Relaxed crystal structures

Sr5As3H (P63/mcm), relaxed in r2SCAN+rVV10:
{"group": "P6_3/mcm", "cell": {"a": 8.932, "c": 7.053}, "sites": [["Sr", "4d", "1/3", "2/3", 0], ["Sr", "6g", 0.249, 0, 0.25], ["As", "6g", 0.6083, 0, 0.25], ["H", "2b", 0, 0, 0]]}

Sr3Cu2AuAs3 (Cmcm), relaxed in r2SCAN+rVV10:
{"group": "Cmcm", "cell": {"a": 12.921, "b": 7.462, "c": 8.505}, "sites": [["Sr", "4a", 0, 0, 0], ["Sr", "8e", 0.3351, 0, 0], ["Au", "4c", 0, 0.3323, 0.25], ["Cu", "8g", 0.3331, 0.3335, 0.25], ["As", "4c", 0, 0.6824, 0.25], ["As", "8g", 0.3253, 0.6586, 0.25]]}

Sr2CuAuAs2 (Pmmn), relaxed in r2SCAN+rVV10:
{"group": "Pmmn", "origin": 2, "cell": {"a": 4.345, "b": 8.48, "c": 7.544}, "sites": [["Sr", "4e", 0.25, -0.0043, 0.7503], ["Au", "2a", 0.25, 0.25, 0.0856], ["Cu", "2b", 0.25, 0.75, 0.4198], ["As", "2a", 0.25, 0.25, 0.4313], ["As", "2b", 0.25, 0.75, 0.1012]]}

Sr3CuAu2As3 (Cmcm), relaxed in r2SCAN+rVV10:
{"group": "Cmcm", "cell": {"a": 13.165, "b": 7.604, "c": 8.474}, "sites": [["Sr", "4a", 0, 0, 0], ["Sr", "8e", 0.3318, 0, 0], ["Cu", "4c", 0, 0.3335, 0.25], ["Au", "8g", 0.3337, 0.333, 0.25], ["As", "4c", 0, 0.6501, 0.25], ["As", "8g", 0.3415, 0.6748, 0.25]]}

Sr2CuAuAs2 (Pmma), relaxed in r2SCAN+rVV10:
{"group": "Pmma", "cell": {"a": 8.484, "b": 4.34, "c": 7.553}, "sites": [["Sr", "2a", 0, 0, 0], ["Sr", "2d", 0, 0.5, 0.5], ["Au", "2e", 0.25, 0, 0.3379], ["As", "2e", 0.25, 0, 0.6804], ["Cu", "2f", 0.25, 0.5, 0.8301], ["As", "2f", 0.25, 0.5, 0.1503]]}

Sr2CuAuAs2 (Pmm2), relaxed in r2SCAN+rVV10:
{"group": "Pmm2", "cell": {"a": 4.302, "b": 4.354, "c": 7.485}, "sites": [["Sr", "1a", 0, 0, 0], ["Sr", "1c", 0.5, 0, 0.4995], ["Au", "1b", 0, 0.5, 0.3375], ["As", "1b", 0, 0.5, 0.6805], ["Cu", "1d", 0.5, 0.5, 0.8292], ["As", "1d", 0.5, 0.5, 0.1489]]}
